Relaxed structures from a DFT study of these cases:
- the reaction Al(OCH3)3* + 3 H* (on O) → Al vacancy holding 3 H + Al(OCH3)3(g) at a top Al atom (originally bonded to 3 O) on bare α-Al2O3(0001)
- the reaction Al(OCH3)2* + CH3OH(g) → Al(OCH3)3* + H* (on O) at a top Al atom (originally bonded to 3 O) on bare α-Al2O3(0001)
- the reaction Al* + 3 CH3OH(g) → Al vacancy holding 3 H + Al(OCH3)3(g) at a top Al atom (originally bonded to 3 O) on bare α-Al2O3(0001)
- a top Al atom (originally bonded to 3 O) carrying 3 OCH3 (the surface has 3 H on its O atoms) on bare α-Al2O3(0001)
- a top Al atom (originally bonded to 3 O) carrying 2 OCH3 (the surface has 2 H on its O atoms) on bare α-Al2O3(0001)
- gaseous Al(OCH3)3
- the etch reaction 1/2 Al2O3(s) + 3 CH3OH(g) → Al(OCH3)3(g) + 1.5 H2O(g) of bulk Al2O3 (R-3c)

They can include metastable forms and reference structures, such as a clean host or a free molecule. Learned potentials proposed many of the starting structures, and made any amorphous part.

A slab (56 Al, 3 C, 12 H and 87 O atoms), relaxed in r2SCAN+rVV10 with the first 35 atoms held:
158
Lattice="12.5758 0 0 -6.2879 10.891 0 0 0 27.5" pbc="T T F"
Al 0.001 0 6
Al 8.085 1.556 6
Al 3.594 3.112 6
Al -0.897 4.668 6
Al 7.187 6.224 6
Al 2.696 7.78 6
Al -1.796 9.335 6
O 11.002 0.59 6.137
O 1.299 1.069 6.137
O 3.871 1.453 6.137
O 6.511 2.146 6.137
O 9.383 2.625 6.137
O -0.621 3.009 6.137
O 2.019 3.702 6.137
O 4.892 4.181 6.137
O 7.464 4.565 6.137
O -2.472 5.258 6.137
O 0.401 5.737 6.137
O 2.972 6.121 6.137
O 5.612 6.814 6.137
O -4.091 7.293 6.137
O -1.519 7.677 6.137
O 1.121 8.369 6.137
O 3.994 8.848 6.137
O 6.565 9.233 6.137
O -3.37 9.925 6.137
O -0.498 10.404 6.137
O 2.074 10.789 6.137
Al 5.391 1.038 7.002
Al 0.899 2.594 7.002
Al 8.984 4.149 7.002
Al 4.492 5.705 7.002
Al 0.001 7.261 7.002
Al -4.491 8.817 7.002
Al 3.594 10.373 7.002
Al 2.698 0.516 7.276
Al 10.778 2.077 7.292
Al 6.296 3.633 7.279
Al 1.792 5.19 7.277
Al -2.694 6.738 7.283
Al 5.387 8.298 7.29
Al 0.901 9.855 7.291
O 2.29 2.11 8.25
O 5.11 2.483 8.249
O 4.275 0.05 8.282
O 6.798 0.559 8.293
O 9.598 0.922 8.296
O -0.218 1.614 8.291
O 7.868 3.178 8.285
O 10.376 3.673 8.277
O 0.602 4.048 8.277
O 3.373 4.74 8.251
O 5.891 5.235 8.268
O 8.695 5.614 8.286
O -1.112 6.288 8.275
O 1.403 6.785 8.286
O 4.198 7.163 8.29
O 6.978 7.847 8.277
O -3.082 8.345 8.281
O -0.277 8.708 8.278
O 2.486 9.393 8.303
O 5.009 9.89 8.316
O -4.781 10.267 8.289
Al 3.593 3.111 9.047
Al 0.015 0.012 9.209
Al 8.088 1.565 9.196
Al -0.914 4.669 9.17
Al 7.176 6.22 9.174
Al 2.691 7.771 9.203
Al -1.773 9.329 9.183
Al -4.485 8.81 9.524
Al 5.405 1.025 9.608
Al 0.872 2.602 9.602
Al 8.98 4.148 9.63
Al 4.495 5.725 9.603
Al 0.01 7.259 9.575
Al 3.593 10.364 9.603
O 3.854 1.66 10.396
O 2.194 3.613 10.404
O 4.718 4.07 10.393
O 8.373 0.1 10.525
O 11.194 0.469 10.518
O 1.12 0.991 10.485
O 6.673 2.051 10.484
O 9.188 2.512 10.476
O -0.649 3.224 10.456
O 7.469 4.804 10.468
O -2.289 5.15 10.47
O 0.211 5.653 10.484
O 2.975 6.311 10.489
O 5.795 6.72 10.451
O 8.308 7.236 10.498
O -1.489 7.875 10.479
O 1.286 8.238 10.52
O 3.815 8.744 10.529
O -3.234 9.788 10.506
O -0.684 10.285 10.462
O 6.653 9.411 10.565
Al 6.285 3.667 11.443
Al 2.719 0.536 11.468
Al 10.774 2.081 11.457
Al 3.599 3.12 11.481
Al 1.772 5.162 11.457
Al -2.679 6.723 11.457
Al 5.379 8.252 11.548
Al 0.881 9.886 11.523
Al 0.018 0.062 11.836
Al 8.073 1.596 11.8
Al -0.929 4.654 11.756
Al 7.148 6.201 11.758
Al 2.711 7.743 11.804
Al -1.782 9.345 11.781
Al -4.509 8.844 12.276
O 4.129 0.008 12.558
O 9.614 1.151 12.645
O 2.562 2.091 12.611
O 5.002 2.731 12.613
O 7.623 3.117 12.633
O 10.484 3.552 12.584
O 0.604 4.217 12.573
O 3.211 4.522 12.619
O 6.004 5.12 12.564
O 8.701 5.759 12.589
O -1.302 6.183 12.634
Al 0.009 7.251 12.649
O 6.803 7.736 12.623
O -2.937 8.218 12.583
O 5.173 9.791 12.646
O -4.726 10.517 12.625
O 6.9 0.515 12.666
O -0.338 1.602 12.692
H 8.321 3.784 12.73
O 1.584 6.621 12.651
O 4.209 7.271 12.687
O -0.273 8.92 12.65
O 2.289 9.292 12.653
Al 3.587 10.372 12.726
Al 0.97 2.641 13.147
Al 5.337 1.072 13.151
Al 4.485 5.633 13.164
H 10.576 3.269 13.493
H 8.85 6.106 13.471
Al 3.606 3.105 13.959
O 4.522 1.663 14.737
O 1.89 3.028 14.737
O 4.379 4.628 14.745
H 3.104 0.174 15.055
H 6.377 4.138 15.062
H 1.307 4.985 15.125
C 3.871 0.722 15.607
C 1.419 4.031 15.646
C 5.52 4.533 15.614
H 4.613 0.02 15.992
H 5.758 5.525 16
H 0.456 3.723 16.057
H 3.418 1.255 16.443
H 5.285 3.873 16.45
H 2.131 4.147 16.464

A slab (56 Al, 3 C, 12 H and 87 O atoms), relaxed in r2SCAN+rVV10 with the first 35 atoms held:
158
Lattice="12.5758 0 0 -6.2879 10.891 0 0 0 27.5" pbc="T T F"
Al 0.001 0 6
Al 8.085 1.556 6
Al 3.594 3.112 6
Al -0.897 4.668 6
Al 7.187 6.224 6
Al 2.696 7.78 6
Al -1.796 9.335 6
O 11.002 0.59 6.137
O 1.299 1.069 6.137
O 3.871 1.453 6.137
O 6.511 2.146 6.137
O 9.383 2.625 6.137
O -0.621 3.009 6.137
O 2.019 3.702 6.137
O 4.892 4.181 6.137
O 7.464 4.565 6.137
O -2.472 5.258 6.137
O 0.401 5.737 6.137
O 2.972 6.121 6.137
O 5.612 6.814 6.137
O -4.091 7.293 6.137
O -1.519 7.677 6.137
O 1.121 8.369 6.137
O 3.994 8.848 6.137
O 6.565 9.233 6.137
O -3.37 9.925 6.137
O -0.498 10.404 6.137
O 2.074 10.789 6.137
Al 5.391 1.038 7.002
Al 0.899 2.594 7.002
Al 8.984 4.149 7.002
Al 4.492 5.705 7.002
Al 0.001 7.261 7.002
Al -4.491 8.817 7.002
Al 3.594 10.373 7.002
Al 2.697 0.516 7.275
Al 10.778 2.076 7.293
Al 6.296 3.631 7.278
Al 1.792 5.19 7.275
Al -2.694 6.737 7.282
Al 5.387 8.299 7.29
Al 0.902 9.856 7.291
O 2.29 2.109 8.247
O 3.374 4.742 8.249
O 4.273 0.049 8.283
O 6.796 0.56 8.294
O 9.598 0.927 8.3
O -0.218 1.615 8.289
O 5.108 2.482 8.251
O 7.868 3.177 8.29
O 10.374 3.672 8.278
O 0.602 4.048 8.272
O 5.891 5.232 8.269
O 8.693 5.612 8.285
O -1.111 6.288 8.272
O 1.406 6.788 8.284
O 4.201 7.163 8.289
O 6.979 7.844 8.279
O -3.083 8.343 8.282
O -0.276 8.709 8.276
O 2.488 9.397 8.302
O 5.01 9.892 8.316
O -4.782 10.264 8.289
Al 3.588 3.111 9.046
Al 0.012 0.016 9.21
Al 8.088 1.564 9.201
Al -0.912 4.668 9.165
Al 7.175 6.216 9.172
Al 2.694 7.777 9.202
Al -1.772 9.327 9.182
Al -4.487 8.807 9.522
Al 5.4 1.024 9.609
Al 0.869 2.599 9.603
Al 8.983 4.145 9.629
Al 4.493 5.726 9.6
Al 0.017 7.263 9.574
Al 3.598 10.371 9.61
O 3.848 1.656 10.397
O 2.197 3.615 10.392
O 4.713 4.069 10.39
O 8.368 0.106 10.519
O 11.193 0.472 10.524
O 1.121 0.986 10.478
O 6.669 2.053 10.488
O 9.182 2.526 10.505
O -0.642 3.227 10.455
O 7.471 4.795 10.477
O -2.288 5.158 10.462
O 0.221 5.655 10.472
O 2.978 6.316 10.486
O 5.798 6.712 10.453
O 8.312 7.224 10.501
O -1.488 7.881 10.468
O 1.29 8.244 10.516
O 3.82 8.743 10.526
O -3.241 9.781 10.515
O -0.688 10.284 10.462
O 6.656 9.401 10.571
Al 6.257 3.659 11.429
Al -2.661 6.729 11.432
Al 2.71 0.538 11.475
Al 10.773 2.105 11.516
Al 3.581 3.116 11.479
Al 1.786 5.17 11.451
Al 0.881 9.886 11.52
Al 5.384 8.249 11.551
Al -0.887 4.66 11.739
Al 0.013 0.065 11.832
Al 8.07 1.592 11.806
Al 7.156 6.191 11.754
Al 2.718 7.75 11.801
Al -1.784 9.345 11.783
Al -4.509 8.848 12.261
O 4.121 0.005 12.562
O 2.539 2.096 12.615
O 4.975 2.727 12.607
O -1.992 3.576 12.649
O 0.635 4.227 12.559
O 3.216 4.528 12.609
O 6.015 5.112 12.572
O 8.719 5.713 12.619
O -1.294 6.191 12.611
O 1.592 6.63 12.649
O 6.818 7.723 12.623
O -2.942 8.203 12.577
O 5.175 9.787 12.649
O -4.733 10.516 12.626
O 6.89 0.507 12.659
O 9.602 1.153 12.651
O -0.341 1.605 12.676
O 7.542 3.076 12.664
H 9.758 4.067 12.725
Al 0.017 7.254 12.68
O 4.215 7.269 12.685
O -0.275 8.919 12.65
O 2.294 9.298 12.65
Al 3.592 10.379 12.745
H 8.035 3.83 12.994
Al 5.331 1.074 13.151
Al 0.943 2.652 13.165
Al 4.489 5.63 13.165
H 8.866 6.157 13.46
Al 3.586 3.103 13.955
O 4.516 1.668 14.737
O 1.878 3.033 14.743
O 4.361 4.629 14.744
H 3.145 0.137 15.064
H 1.166 4.944 15.136
H 6.33 4.103 15.16
C 3.876 0.731 15.619
C 1.406 4.021 15.67
C 5.462 4.54 15.659
H 4.631 0.073 16.05
H 5.713 5.538 16.019
H 0.514 3.644 16.173
H 3.375 1.272 16.422
H 2.177 4.225 16.414
H 5.181 3.915 16.508

A slab (56 Al, 3 C, 12 H and 87 O atoms), relaxed in r2SCAN+rVV10 with the first 35 atoms held:
158
Lattice="12.5758 0 0 -6.2879 10.891 0 0 0 27.5" pbc="T T F"
Al 0.001 0 6
Al 8.085 1.556 6
Al 3.594 3.112 6
Al -0.897 4.668 6
Al 7.187 6.224 6
Al 2.696 7.78 6
Al -1.796 9.335 6
O 11.002 0.59 6.137
O 1.299 1.069 6.137
O 3.871 1.453 6.137
O 6.511 2.146 6.137
O 9.383 2.625 6.137
O -0.621 3.009 6.137
O 2.019 3.702 6.137
O 4.892 4.181 6.137
O 7.464 4.565 6.137
O -2.472 5.258 6.137
O 0.401 5.737 6.137
O 2.972 6.121 6.137
O 5.612 6.814 6.137
O -4.091 7.293 6.137
O -1.519 7.677 6.137
O 1.121 8.369 6.137
O 3.994 8.848 6.137
O 6.565 9.233 6.137
O -3.37 9.925 6.137
O -0.498 10.404 6.137
O 2.074 10.789 6.137
Al 5.391 1.038 7.002
Al 0.899 2.594 7.002
Al 8.984 4.149 7.002
Al 4.492 5.705 7.002
Al 0.001 7.261 7.002
Al -4.491 8.817 7.002
Al 3.594 10.373 7.002
Al 2.698 0.517 7.284
Al 10.78 2.076 7.283
Al 6.289 3.631 7.277
Al 1.797 5.189 7.281
Al -2.692 6.743 7.285
Al 5.389 8.298 7.285
Al 0.897 9.853 7.284
O 4.273 0.06 8.287
O 6.794 0.554 8.275
O 9.601 0.929 8.278
O -0.215 1.612 8.289
O 2.293 2.112 8.275
O 5.102 2.485 8.268
O 7.876 3.176 8.273
O 10.389 3.67 8.287
O 0.605 4.044 8.281
O 3.367 4.732 8.27
O 5.892 5.235 8.269
O 8.703 5.607 8.279
O -1.113 6.289 8.278
O 1.396 6.786 8.276
O 4.202 7.163 8.284
O 6.975 7.85 8.282
O -3.088 8.346 8.293
O -0.287 8.711 8.279
O 2.484 9.393 8.288
O 4.999 9.891 8.29
O -4.777 10.273 8.296
Al 3.587 3.107 9.146
Al 8.092 1.552 9.153
Al -0.896 4.68 9.179
Al 7.187 6.232 9.153
Al 2.682 7.775 9.188
Al -1.784 9.333 9.192
Al 6.289 10.885 9.19
Al 5.385 1.019 9.601
Al 0.889 2.592 9.567
Al 9.005 4.151 9.608
Al 4.473 5.732 9.594
Al 0.002 7.267 9.584
Al -4.479 8.822 9.59
Al 3.594 10.354 9.585
O 6.704 2.044 10.422
O 4.696 4.081 10.399
O 7.469 4.787 10.429
O 8.38 0.1 10.475
O 11.173 0.462 10.485
O 1.117 1 10.515
O 3.888 1.683 10.472
O 9.18 2.521 10.479
O -0.619 3.207 10.486
O 2.167 3.579 10.472
O -2.278 5.145 10.472
O 0.209 5.65 10.483
O 2.958 6.345 10.45
O 5.799 6.692 10.477
O 8.308 7.197 10.487
O -1.5 7.882 10.492
O 1.287 8.258 10.491
O 3.818 8.747 10.506
O 6.594 9.432 10.509
O -3.193 9.823 10.514
O -0.683 10.292 10.462
Al 6.274 3.643 11.214
Al 10.754 2.06 11.442
Al 2.746 0.541 11.517
Al 1.795 5.196 11.467
Al -2.681 6.739 11.466
Al 5.383 8.256 11.516
Al 0.891 9.867 11.485
Al 8.078 1.555 11.737
Al 3.613 3.136 11.719
Al 7.172 6.2 11.733
Al -0.942 4.677 11.767
Al 2.716 7.751 11.783
Al -1.779 9.381 11.794
Al -6.281 10.886 11.781
O 3.202 4.659 12.528
O 8.704 5.748 12.547
O 6.938 0.478 12.573
O 9.591 1.143 12.626
O -0.413 1.537 12.624
O 2.518 2.034 12.633
Al 0.918 2.59 12.585
O 5.196 2.758 12.566
O 7.624 3.124 12.63
O 10.472 3.548 12.584
O 0.592 4.249 12.615
O 6.053 5.055 12.588
O -1.313 6.195 12.644
O 1.57 6.664 12.636
O 6.799 7.713 12.641
O -2.91 8.234 12.631
O -0.269 8.93 12.647
O 2.299 9.294 12.632
O 5.173 9.769 12.64
O -4.749 10.491 12.642
O 4.163 0.037 12.655
H 8.41 3.707 12.692
Al -0.004 7.265 12.722
O 4.228 7.285 12.65
Al -4.494 8.82 12.692
Al 3.594 10.369 12.73
Al 4.46 5.649 13.148
Al 5.437 1.089 13.162
H 10.606 3.274 13.494
H 8.813 5.715 13.501
Al 6.278 3.691 13.953
O 5.886 1.953 14.711
O 4.847 4.755 14.684
O 7.574 4.269 14.985
H 3.233 3.515 15.098
H 7.281 0.564 15.375
C 3.863 4.26 15.59
C 6.646 1.363 15.77
H 3.237 5.082 15.941
H 6.866 5.917 16.046
H 7.282 2.125 16.219
C 7.438 4.988 16.178
H 4.361 3.803 16.448
H 5.97 0.95 16.521
H 8.428 5.254 16.566
H 6.929 4.409 16.965

A molecule (1 Al, 3 C, 9 H and 3 O atoms), relaxed in r2SCAN+rVV10:
16
pbc="F F F"
Al 0.519 -0.143 -0.232
O -0.034 -0.393 -1.796
C -1.281 -0.291 -2.434
H -2.076 0.045 -1.758
H -1.218 0.42 -3.263
H -1.571 -1.263 -2.843
O -0.453 0.317 1.059
C -1.813 0.589 1.284
H -2.138 1.487 0.748
H -2.452 -0.244 0.973
H -1.975 0.757 2.352
O 2.156 -0.369 0.05
C 2.919 -0.25 1.228
H 3.374 -1.213 1.475
H 3.723 0.475 1.074
H 2.318 0.077 2.084

A slab (55 Al, 3 H and 84 O atoms), relaxed in r2SCAN+rVV10 with the first 35 atoms held:
142
Lattice="12.5758 0 0 -6.2879 10.891 0 0 0 27.5" pbc="T T F"
Al 0.001 0 6
Al 8.085 1.556 6
Al 3.594 3.112 6
Al -0.897 4.668 6
Al 7.187 6.224 6
Al 2.696 7.78 6
Al -1.796 9.335 6
O 11.002 0.59 6.137
O 1.299 1.069 6.137
O 3.871 1.453 6.137
O 6.511 2.146 6.137
O 9.383 2.625 6.137
O -0.621 3.009 6.137
O 2.019 3.702 6.137
O 4.892 4.181 6.137
O 7.464 4.565 6.137
O -2.472 5.258 6.137
O 0.401 5.737 6.137
O 2.972 6.121 6.137
O 5.612 6.814 6.137
O -4.091 7.293 6.137
O -1.519 7.677 6.137
O 1.121 8.369 6.137
O 3.994 8.848 6.137
O 6.565 9.233 6.137
O -3.37 9.925 6.137
O -0.498 10.404 6.137
O 2.074 10.789 6.137
Al 5.391 1.038 7.002
Al 0.899 2.594 7.002
Al 8.984 4.149 7.002
Al 4.492 5.705 7.002
Al 0.001 7.261 7.002
Al -4.491 8.817 7.002
Al 3.594 10.373 7.002
Al 2.695 0.518 7.283
Al 10.779 2.077 7.284
Al 6.292 3.632 7.283
Al 1.797 5.188 7.283
Al -2.695 6.741 7.285
Al 5.391 8.297 7.283
Al 0.899 9.854 7.283
O 4.279 0.063 8.282
O 6.794 0.561 8.282
O 9.596 0.93 8.279
O -0.213 1.615 8.283
O 2.301 2.115 8.285
O 5.101 2.489 8.281
O 7.869 3.173 8.279
O 10.386 3.669 8.283
O 0.611 4.044 8.281
O 3.373 4.729 8.282
O 5.887 5.231 8.276
O 8.699 5.602 8.282
O -1.109 6.29 8.278
O 1.403 6.786 8.281
O 4.201 7.159 8.281
O 6.971 7.842 8.281
O -3.088 8.341 8.279
O -0.286 8.718 8.284
O 2.48 9.397 8.282
O 4.996 9.894 8.281
O -4.778 10.27 8.282
Al 8.091 1.559 9.172
Al 3.593 3.113 9.176
Al -0.901 4.672 9.171
Al 7.187 6.221 9.175
Al 2.694 7.78 9.177
Al -1.797 9.335 9.176
Al 6.289 10.885 9.176
Al 5.396 1.039 9.571
Al 0.895 2.594 9.574
Al 8.985 4.154 9.623
Al 4.49 5.712 9.579
Al 0.003 7.263 9.584
Al -4.489 8.809 9.585
Al 3.592 10.368 9.579
O 8.382 0.105 10.484
O 11.173 0.474 10.477
O 1.112 0.983 10.49
O 3.894 1.656 10.485
O 6.685 2.038 10.475
O 9.189 2.517 10.468
O -0.611 3.212 10.478
O 2.184 3.581 10.489
O 4.698 4.088 10.468
O 7.454 4.78 10.451
O -2.274 5.143 10.469
O 0.223 5.644 10.474
O 2.982 6.328 10.479
O 5.78 6.698 10.479
O 8.303 7.195 10.475
O -1.504 7.887 10.477
O 1.296 8.26 10.48
O 3.811 8.755 10.48
O 6.578 9.44 10.478
O -3.196 9.811 10.473
O -0.677 10.326 10.491
Al 10.763 2.075 11.436
Al 6.288 3.652 11.423
Al 2.697 0.508 11.477
Al 1.792 5.192 11.478
Al -2.69 6.722 11.476
Al 5.4 8.288 11.476
Al 0.909 9.865 11.48
Al 12.573 0.001 11.763
Al 8.115 1.587 11.76
Al 3.603 3.113 11.763
Al -0.914 4.688 11.751
Al 7.202 6.187 11.762
Al 2.698 7.783 11.758
Al -1.799 9.321 11.758
O 6.985 0.475 12.625
O 9.619 1.15 12.636
O -0.41 1.538 12.621
O 2.487 1.997 12.62
O 5.134 2.697 12.616
O 7.704 3.143 12.574
O 10.507 3.57 12.569
O 0.606 4.253 12.623
O 3.192 4.636 12.621
O 6.057 5.101 12.62
O 8.729 5.796 12.602
O -1.285 6.203 12.624
O 1.579 6.675 12.626
O 4.216 7.367 12.625
O 6.797 7.726 12.619
O -2.921 8.216 12.618
O -0.271 8.931 12.624
O 2.298 9.307 12.626
O 5.172 9.779 12.624
O -4.771 10.468 12.622
O -2.202 10.846 12.619
Al 5.388 1.025 12.659
Al 0.911 2.593 12.67
H 8.921 4.851 12.692
Al 3.597 10.375 12.745
Al 4.489 5.709 12.756
Al 0.008 7.273 12.77
Al -4.493 8.808 12.766
H 7.384 3.179 13.476
H 10.594 3.303 13.484

A molecule (2 Al, 6 C, 18 H and 6 O atoms), relaxed in r2SCAN+rVV10:
32
pbc="F F F"
Al -1.078 -0.293 0.818
O -0.971 -1.555 1.939
C -1.805 -1.917 3.011
H -1.302 -1.731 3.966
H -2.75 -1.362 3.008
H -2.038 -2.985 2.959
O -2.548 0.548 0.75
C -2.921 1.628 -0.067
H -2.09 2.009 -0.677
H -3.724 1.332 -0.75
H -3.294 2.455 0.547
O -0.32 -0.88 -0.732
C -0.396 -2.191 -1.299
H 0.561 -2.444 -1.756
H -0.621 -2.912 -0.512
H -1.178 -2.213 -2.058
Al 1.079 0.293 -0.814
O 0.972 1.556 -1.933
C 1.803 1.92 -3.007
H 1.293 1.747 -3.96
H 2.047 2.985 -2.946
H 2.742 1.356 -3.014
O 2.55 -0.549 -0.75
C 2.924 -1.633 0.062
H 3.721 -1.337 0.752
H 2.091 -2.022 0.664
H 3.304 -2.453 -0.556
O 0.322 0.879 0.736
C 0.395 2.193 1.299
H -0.568 2.451 1.74
H 0.634 2.909 0.512
H 1.166 2.215 2.069

A molecule (2 Al, 6 C, 18 H and 6 O atoms), relaxed in r2SCAN+rVV10:
32
pbc="F F F"
Al 1.21 1.163 -0.095
O 0.864 -0.576 -0.55
C 1.779 -1.64 -0.808
H 1.364 -2.576 -0.432
H 1.95 -1.725 -1.882
H 2.724 -1.438 -0.304
O 2.381 1.276 1.121
C 2.463 0.637 2.365
H 1.479 0.486 2.829
H 2.945 -0.346 2.281
H 3.064 1.241 3.051
O 1.381 2.252 -1.379
C 0.574 2.366 -2.525
H 1.139 2.083 -3.42
H -0.323 1.732 -2.483
H 0.247 3.403 -2.651
Al -0.895 -0.643 -0.069
O -2.038 -0.548 -1.312
C -3.059 -1.428 -1.709
H -2.823 -1.875 -2.68
H -3.212 -2.238 -0.987
H -4.003 -0.883 -1.812
O -0.536 1.066 0.454
C -1.467 2.153 0.522
H -1.781 2.295 1.556
H -0.987 3.062 0.158
H -2.331 1.927 -0.103
O -1.149 -1.847 1.095
C -0.395 -2.254 2.205
H -0.476 -3.338 2.334
H -0.759 -1.78 3.124
H 0.672 -2.008 2.106
